Relaxed structures from a DFT study of interstitial Cu at the 90° Shockley partial in Si (Fd-3m)

They can include metastable forms and reference structures, such as a clean host or a free molecule. Learned potentials proposed many of the starting structures, and made any amorphous part.

The defect in the dipole's cell (CuSi576, charge +1), relaxed in r2SCAN:
577
Lattice="18.8433 -18.9121 -0.0004 21.0148 18.9121 -0.0003 0 0 15.3992" pbc="T T T"
Si 23.084 -12.99 0.045
Si 18.674 -12.2 0.042
Si 25.256 -12.157 0.036
Si 11.926 -9.851 0.034
Si 14.167 -9.051 0.001
Si 9.705 -5.787 0.048
Si 30.707 5.804 0.033
Si 26.254 9.058 0
Si 28.493 9.858 0.033
Si 15.17 12.172 0.034
Si 21.755 12.212 0.041
Si 17.345 12.999 0.045
Si 21.01 -16.151 0.106
Si 16.565 -15.345 0.097
Si 16.459 -12.986 0.051
Si 7.475 -6.655 0.053
Si 9.695 -3.371 0.069
Si 31.768 -2.879 0.109
Si 5.068 -2.748 0.112
Si 35.37 2.759 0.121
Si 8.647 2.898 0.129
Si 30.763 3.37 0.08
Si 4.342 3.569 0.104
Si 32.949 6.657 0.053
Si 23.97 12.999 0.05
Si 17.25 15.35 0.108
Si 23.872 15.358 0.097
Si 19.425 16.161 0.107
Si 37.962 -0.393 0.203
Si 2.484 0.404 0.199
Si 4.741 -0.392 0.265
Si 35.71 0.409 0.286
Si 9.09 0.62 0.534
Si 31.316 -0.608 0.572
Si 11.36 0.629 1.423
Si 29.022 -0.641 1.477
Si 15.741 -0.395 1.687
Si 18.002 0.396 1.749
Si 24.661 0.41 1.704
Si 26.364 -5.931 1.842
Si 26.418 -3.593 1.807
Si 13.147 -3.473 1.823
Si 19.895 -3.541 1.824
Si 28.637 -2.928 1.802
Si 15.447 -2.741 1.817
Si 22.131 -2.736 1.815
Si 22.401 -0.387 1.752
Si 18.282 2.745 1.811
Si 24.969 2.754 1.816
Si 11.775 2.911 1.782
Si 13.989 3.598 1.799
Si 20.518 3.552 1.823
Si 14.052 5.936 1.84
Si 15.295 -9.835 1.931
Si 21.945 -9.844 1.917
Si 28.519 -9.796 1.863
Si 17.527 -9.053 1.918
Si 24.141 -9.039 1.906
Si 30.737 -6.786 1.86
Si 17.557 -6.69 1.874
Si 24.158 -6.696 1.864
Si 13.084 -5.854 1.879
Si 19.79 -5.9 1.865
Si 27.272 3.489 1.855
Si 20.628 5.911 1.863
Si 27.336 5.869 1.881
Si 16.257 6.705 1.862
Si 22.86 6.702 1.874
Si 9.685 6.799 1.858
Si 16.28 9.05 1.904
Si 22.897 9.065 1.917
Si 11.903 9.81 1.863
Si 25.128 9.848 1.93
Si 18.477 9.854 1.916
Si 17.701 -16.141 2.031
Si 19.897 -15.347 2.023
Si 13.095 -13.01 1.987
Si 19.787 -12.992 1.973
Si 15.322 -12.205 1.97
Si 21.985 -12.198 1.964
Si 10.814 -9.025 1.96
Si 10.826 -6.62 1.961
Si 32.913 -5.971 1.959
Si 6.318 -5.886 1.984
Si 32.857 -3.634 2.03
Si 6.246 -3.513 2.023
Si 34.993 -2.76 2.039
Si 8.466 -2.648 2.031
Si 31.986 2.666 2.05
Si 5.439 2.769 2.039
Si 34.201 3.533 2.033
Si 7.568 3.662 2.041
Si 7.507 5.993 1.967
Si 29.595 6.625 1.961
Si 29.611 9.033 1.956
Si 18.443 12.207 1.964
Si 25.107 12.219 1.969
Si 20.64 13.003 1.972
Si 20.538 15.358 2.024
Si 22.734 16.152 2.03
Si 1.418 -0.4 2.119
Si 39.026 0.412 2.122
Si 34.628 -0.416 2.219
Si 5.807 0.422 2.213
Si 8.087 -0.31 2.393
Si 32.352 0.331 2.409
Si 12.373 -0.303 3.417
Si 28.029 0.318 3.454
Si 25.74 -0.4 3.599
Si 14.666 0.407 3.588
Si 29.652 -3.757 3.749
Si 16.549 -3.538 3.748
Si 23.195 -3.532 3.744
Si 18.81 -2.75 3.745
Si 25.417 -2.743 3.724
Si 12.024 -2.645 3.74
Si 19.077 -0.399 3.681
Si 21.331 0.411 3.684
Si 14.996 2.751 3.716
Si 21.605 2.761 3.744
Si 17.218 3.541 3.739
Si 23.867 3.552 3.749
Si 10.773 3.759 3.733
Si 18.638 -9.84 3.848
Si 25.224 -9.825 3.836
Si 27.421 -9.051 3.791
Si 20.852 -9.048 3.837
Si 14.197 -6.665 3.809
Si 20.881 -6.69 3.795
Si 27.422 -6.731 3.772
Si 29.643 -6.06 3.776
Si 16.451 -5.901 3.794
Si 23.095 -5.888 3.785
Si 28.405 2.655 3.757
Si 17.322 5.897 3.781
Si 23.967 5.914 3.793
Si 10.778 6.064 3.771
Si 12.997 6.741 3.769
Si 19.536 6.7 3.793
Si 26.221 6.679 3.811
Si 13.001 9.062 3.79
Si 19.57 9.059 3.835
Si 15.196 9.84 3.831
Si 21.785 9.852 3.847
Si 16.565 -15.345 3.949
Si 16.458 -12.986 3.901
Si 23.083 -12.991 3.895
Si 18.673 -12.2 3.892
Si 25.255 -12.158 3.886
Si 11.93 -9.846 3.885
Si 14.169 -9.046 3.851
Si 7.475 -6.655 3.902
Si 9.705 -5.787 3.898
Si 9.695 -3.37 3.919
Si 30.733 3.386 3.924
Si 30.721 5.8 3.898
Si 32.951 6.668 3.905
Si 26.254 9.06 3.85
Si 28.494 9.857 3.882
Si 15.167 12.176 3.879
Si 21.755 12.212 3.891
Si 17.343 13.002 3.894
Si 23.97 12.999 3.9
Si 23.873 15.358 3.946
Si 21.01 -16.151 3.957
Si 31.776 -2.884 3.972
Si 5.069 -2.748 3.961
Si 37.95 -0.394 4.049
Si 2.486 0.404 4.05
Si 35.371 2.759 3.969
Si 8.647 2.898 3.978
Si 4.342 3.569 3.954
Si 17.246 15.353 3.955
Si 19.422 16.162 3.955
Si 4.742 -0.392 4.115
Si 35.693 0.403 4.119
Si 31.333 -0.608 4.388
Si 9.09 0.62 4.384
Si 29.066 -0.62 5.29
Si 11.359 0.629 5.272
Si 15.742 -0.394 5.538
Si 24.668 0.408 5.545
Si 28.644 -2.902 5.641
Si 22.408 -0.385 5.602
Si 18.003 0.397 5.6
Si 11.775 2.911 5.632
Si 13.989 3.598 5.649
Si 28.519 -9.798 5.713
Si 30.738 -6.791 5.712
Si 17.558 -6.69 5.724
Si 24.161 -6.694 5.714
Si 13.084 -5.852 5.729
Si 19.79 -5.899 5.715
Si 26.367 -5.926 5.692
Si 26.429 -3.588 5.654
Si 13.147 -3.472 5.673
Si 19.896 -3.54 5.674
Si 15.447 -2.74 5.667
Si 22.132 -2.734 5.665
Si 18.283 2.746 5.661
Si 24.97 2.753 5.666
Si 27.271 3.488 5.68
Si 20.519 3.552 5.673
Si 14.051 5.937 5.69
Si 20.628 5.911 5.713
Si 27.337 5.868 5.73
Si 16.256 6.706 5.71
Si 22.86 6.703 5.723
Si 9.685 6.798 5.709
Si 11.903 9.806 5.715
Si 13.095 -13.013 5.835
Si 19.788 -12.992 5.823
Si 15.321 -12.206 5.82
Si 21.985 -12.197 5.814
Si 15.295 -9.836 5.78
Si 21.946 -9.843 5.767
Si 17.526 -9.053 5.768
Si 10.814 -9.022 5.81
Si 24.142 -9.037 5.756
Si 10.827 -6.618 5.811
Si 32.916 -5.982 5.812
Si 6.318 -5.886 5.832
Si 7.507 5.992 5.818
Si 29.595 6.634 5.808
Si 16.28 9.05 5.75
Si 29.61 9.038 5.809
Si 22.897 9.065 5.766
Si 25.128 9.849 5.779
Si 18.476 9.854 5.765
Si 18.442 12.208 5.812
Si 25.107 12.22 5.819
Si 20.64 13.003 5.821
Si 17.701 -16.141 5.881
Si 19.897 -15.347 5.874
Si 32.86 -3.651 5.882
Si 6.246 -3.513 5.873
Si 34.989 -2.759 5.888
Si 8.466 -2.648 5.88
Si 31.966 2.661 5.88
Si 5.439 2.769 5.89
Si 34.186 3.527 5.875
Si 7.567 3.661 5.891
Si 20.537 15.358 5.872
Si 22.734 16.152 5.879
Si 1.415 -0.4 5.966
Si 39.022 0.411 5.966
Si 34.624 -0.413 6.064
Si 5.807 0.422 6.064
Si 8.087 -0.31 6.244
Si 32.345 0.323 6.24
Si 12.372 -0.303 7.267
Si 28.046 0.318 7.277
Si 25.752 -0.396 7.439
Si 14.665 0.407 7.437
Si 19.079 -0.398 7.532
Si 21.335 0.411 7.533
Si 27.421 -9.05 7.64
Si 20.883 -6.689 7.644
Si 27.423 -6.73 7.621
Si 29.642 -6.054 7.623
Si 16.452 -5.9 7.644
Si 23.097 -5.886 7.634
Si 29.65 -3.75 7.589
Si 16.55 -3.537 7.598
Si 23.199 -3.529 7.592
Si 18.811 -2.749 7.595
Si 25.421 -2.738 7.568
Si 12.024 -2.645 7.59
Si 28.399 2.659 7.592
Si 14.995 2.751 7.565
Si 21.605 2.762 7.593
Si 17.217 3.542 7.588
Si 23.866 3.552 7.595
Si 10.773 3.759 7.583
Si 17.321 5.899 7.631
Si 23.968 5.914 7.642
Si 10.778 6.064 7.622
Si 12.997 6.741 7.621
Si 19.535 6.701 7.642
Si 13 9.061 7.642
Si 23.083 -12.991 7.745
Si 18.674 -12.2 7.742
Si 25.255 -12.158 7.736
Si 11.931 -9.845 7.733
Si 18.639 -9.84 7.698
Si 25.224 -9.824 7.686
Si 14.17 -9.045 7.7
Si 20.853 -9.047 7.687
Si 14.197 -6.665 7.658
Si 9.705 -5.785 7.748
Si 30.72 5.802 7.743
Si 26.221 6.681 7.657
Si 19.57 9.059 7.685
Si 26.254 9.061 7.7
Si 15.198 9.832 7.682
Si 21.784 9.852 7.696
Si 28.492 9.862 7.731
Si 15.171 12.165 7.729
Si 21.754 12.212 7.74
Si 17.343 13 7.743
Si 23.969 12.999 7.75
Si 21.01 -16.151 7.807
Si 16.561 -15.346 7.796
Si 16.459 -12.987 7.75
Si 7.475 -6.652 7.752
Si 9.695 -3.37 7.769
Si 31.777 -2.888 7.816
Si 5.068 -2.748 7.811
Si 35.365 2.76 7.811
Si 8.647 2.898 7.829
Si 30.728 3.387 7.76
Si 4.342 3.569 7.804
Si 32.951 6.669 7.751
Si 17.247 15.352 7.8
Si 23.872 15.358 7.796
Si 19.422 16.161 7.804
Si 37.953 -0.394 7.896
Si 2.484 0.403 7.898
Si 4.74 -0.392 7.964
Si 35.698 0.404 7.96
Si 31.332 -0.611 8.219
Si 9.09 0.619 8.234
Si 29.066 -0.616 9.128
Si 11.359 0.629 9.123
Si 15.739 -0.394 9.386
Si 18 0.398 9.447
Si 24.679 0.408 9.388
Si 26.368 -5.924 9.54
Si 26.43 -3.585 9.5
Si 13.147 -3.472 9.522
Si 19.898 -3.54 9.524
Si 28.644 -2.897 9.485
Si 15.447 -2.74 9.516
Si 22.135 -2.733 9.513
Si 22.414 -0.385 9.45
Si 18.281 2.747 9.51
Si 24.969 2.753 9.513
Si 11.775 2.911 9.482
Si 27.268 3.491 9.517
Si 13.989 3.597 9.499
Si 20.517 3.553 9.521
Si 14.052 5.936 9.54
Si 15.295 -9.835 9.63
Si 21.946 -9.843 9.617
Si 28.519 -9.797 9.563
Si 17.527 -9.052 9.617
Si 24.142 -9.036 9.606
Si 30.735 -6.783 9.561
Si 17.558 -6.69 9.574
Si 24.162 -6.693 9.563
Si 13.084 -5.852 9.579
Si 19.791 -5.899 9.565
Si 20.627 5.912 9.562
Si 27.336 5.869 9.576
Si 16.257 6.705 9.562
Si 22.859 6.704 9.571
Si 9.685 6.799 9.559
Si 16.28 9.049 9.604
Si 22.896 9.066 9.616
Si 11.901 9.811 9.565
Si 25.128 9.848 9.63
Si 18.476 9.854 9.615
Si 17.699 -16.141 9.728
Si 19.896 -15.347 9.723
Si 13.095 -13.011 9.681
Si 19.788 -12.992 9.673
Si 15.322 -12.205 9.669
Si 21.985 -12.197 9.664
Si 10.814 -9.022 9.659
Si 10.827 -6.618 9.661
Si 32.919 -5.991 9.658
Si 6.318 -5.885 9.683
Si 32.866 -3.663 9.717
Si 6.245 -3.513 9.723
Si 34.991 -2.762 9.734
Si 8.466 -2.648 9.73
Si 31.965 2.667 9.714
Si 5.439 2.769 9.739
Si 34.186 3.53 9.72
Si 7.568 3.661 9.741
Si 7.507 5.993 9.667
Si 29.593 6.638 9.651
Si 29.609 9.041 9.656
Si 18.443 12.208 9.661
Si 25.106 12.219 9.669
Si 20.64 13.003 9.672
Si 20.537 15.358 9.721
Si 22.734 16.152 9.729
Si 1.415 -0.4 9.817
Si 39.022 0.411 9.814
Si 34.632 -0.416 9.904
Si 5.807 0.422 9.913
Si 8.086 -0.311 10.093
Si 32.359 0.33 10.055
Si 12.372 -0.303 11.117
Si 28.056 0.326 11.123
Si 25.759 -0.397 11.286
Si 14.666 0.407 11.287
Si 29.643 -3.738 11.44
Si 16.548 -3.538 11.447
Si 23.2 -3.529 11.441
Si 18.809 -2.75 11.443
Si 25.424 -2.738 11.416
Si 12.024 -2.645 11.44
Si 19.074 -0.398 11.378
Si 21.327 0.411 11.374
Si 28.398 2.665 11.43
Si 14.996 2.75 11.416
Si 21.601 2.762 11.442
Si 17.218 3.541 11.439
Si 23.862 3.553 11.44
Si 10.773 3.759 11.433
Si 18.638 -9.84 11.547
Si 25.225 -9.823 11.535
Si 14.169 -9.046 11.55
Si 20.853 -9.047 11.537
Si 27.421 -9.049 11.49
Si 14.196 -6.666 11.508
Si 20.883 -6.689 11.494
Si 27.422 -6.728 11.47
Si 29.639 -6.047 11.476
Si 16.451 -5.901 11.493
Si 23.098 -5.885 11.483
Si 17.322 5.898 11.482
Si 23.965 5.914 11.491
Si 10.779 6.064 11.471
Si 12.997 6.741 11.47
Si 19.536 6.701 11.492
Si 26.22 6.677 11.506
Si 13.001 9.062 11.49
Si 19.57 9.059 11.535
Si 15.197 9.836 11.534
Si 21.785 9.852 11.546
Si 16.562 -15.346 11.646
Si 16.458 -12.987 11.599
Si 23.084 -12.991 11.595
Si 18.674 -12.2 11.592
Si 25.256 -12.157 11.586
Si 11.93 -9.845 11.583
Si 7.474 -6.654 11.603
Si 9.705 -5.787 11.598
Si 9.695 -3.37 11.619
Si 30.725 3.4 11.589
Si 30.718 5.811 11.585
Si 32.952 6.668 11.599
Si 26.254 9.058 11.55
Si 28.492 9.859 11.581
Si 15.17 12.17 11.583
Si 21.754 12.212 11.59
Si 17.344 12.999 11.593
Si 23.97 12.998 11.6
Si 17.248 15.351 11.648
Si 23.872 15.358 11.646
Si 21.01 -16.151 11.656
Si 31.783 -2.913 11.651
Si 5.068 -2.748 11.661
Si 37.957 -0.395 11.747
Si 2.484 0.404 11.748
Si 35.366 2.758 11.655
Si 8.647 2.898 11.678
Si 4.342 3.569 11.654
Si 19.423 16.16 11.655
Si 4.741 -0.392 11.814
Si 35.7 0.404 11.803
Si 31.373 -0.633 12.023
Si 9.09 0.62 12.084
Si 29.108 -0.59 12.973
Si 11.359 0.629 12.972
Si 15.741 -0.395 13.237
Si 24.653 0.413 13.214
Si 26.44 -3.573 13.348
Si 22.396 -0.386 13.293
Si 18.002 0.397 13.298
Si 11.775 2.911 13.332
Si 13.989 3.597 13.349
Si 28.52 -9.796 13.413
Si 30.738 -6.784 13.408
Si 17.556 -6.692 13.423
Si 24.166 -6.687 13.413
Si 13.083 -5.854 13.428
Si 19.789 -5.901 13.414
Si 26.375 -5.916 13.391
Si 13.147 -3.473 13.372
Si 19.894 -3.542 13.372
Si 28.659 -2.876 13.351
Si 15.447 -2.741 13.366
Si 22.129 -2.736 13.359
Si 18.282 2.746 13.361
Si 24.959 2.754 13.36
Si 27.26 3.479 13.357
Si 20.518 3.552 13.372
Si 14.052 5.936 13.39
Si 20.628 5.911 13.413
Si 27.331 5.862 13.428
Si 16.257 6.705 13.412
Si 22.86 6.702 13.422
Si 9.686 6.8 13.408
Si 11.903 9.81 13.413
Si 13.091 -13.017 13.531
Si 19.789 -12.991 13.522
Si 15.321 -12.21 13.519
Si 21.986 -12.195 13.513
Si 15.293 -9.839 13.479
Si 21.948 -9.841 13.466
Si 17.525 -9.055 13.467
Si 10.813 -9.025 13.509
Si 24.145 -9.033 13.455
Si 10.826 -6.62 13.511
Si 32.918 -5.98 13.514
Si 6.318 -5.886 13.533
Si 31.968 2.67 13.528
Si 7.508 5.993 13.517
Si 29.588 6.631 13.496
Si 16.28 9.049 13.454
Si 29.608 9.037 13.508
Si 22.896 9.065 13.466
Si 25.128 9.848 13.48
Si 18.477 9.854 13.465
Si 18.443 12.208 13.512
Si 25.107 12.219 13.519
Si 20.64 13.003 13.522
Si 17.7 -16.141 13.579
Si 19.897 -15.347 13.572
Si 32.859 -3.645 13.578
Si 6.245 -3.513 13.573
Si 34.997 -2.77 13.589
Si 8.466 -2.648 13.58
Si 5.44 2.769 13.589
Si 34.204 3.522 13.576
Si 7.568 3.662 13.591
Si 20.538 15.358 13.572
Si 22.734 16.152 13.579
Si 1.415 -0.4 13.667
Si 39.022 0.412 13.667
Si 34.686 -0.421 13.775
Si 5.807 0.422 13.763
Si 8.087 -0.31 13.943
Si 32.403 0.3 13.86
Cu 30.196 1.064 14.617
Si 12.372 -0.304 14.967
Si 27.95 0.287 15.042
Si 25.666 -0.416 15.129
Si 14.666 0.407 15.137
Si 19.077 -0.399 15.23
Si 21.332 0.411 15.229
Si 27.422 -9.048 15.34
Si 20.879 -6.692 15.343
Si 27.423 -6.727 15.32
Si 29.644 -6.054 15.322
Si 16.45 -5.903 15.344
Si 23.093 -5.892 15.333
Si 29.645 -3.748 15.294
Si 16.548 -3.539 15.297
Si 23.186 -3.537 15.29
Si 18.809 -2.751 15.294
Si 25.41 -2.76 15.267
Si 12.024 -2.646 15.289
Si 28.347 2.656 15.297
Si 14.995 2.75 15.265
Si 21.604 2.761 15.293
Si 17.217 3.541 15.289
Si 23.866 3.552 15.296
Si 10.773 3.759 15.283
Si 17.322 5.898 15.332
Si 23.966 5.914 15.343
Si 10.779 6.064 15.321
Si 12.997 6.741 15.319
Si 19.536 6.701 15.342
Si 13.001 9.062 15.34
Si 18.637 -9.841 15.397
Si 25.225 -9.823 15.385
Si 20.852 -9.049 15.386
Si 14.195 -6.668 15.358
Si 26.221 6.676 15.358
Si 19.57 9.059 15.385
Si 15.197 9.837 15.383
Si 21.785 9.852 15.396
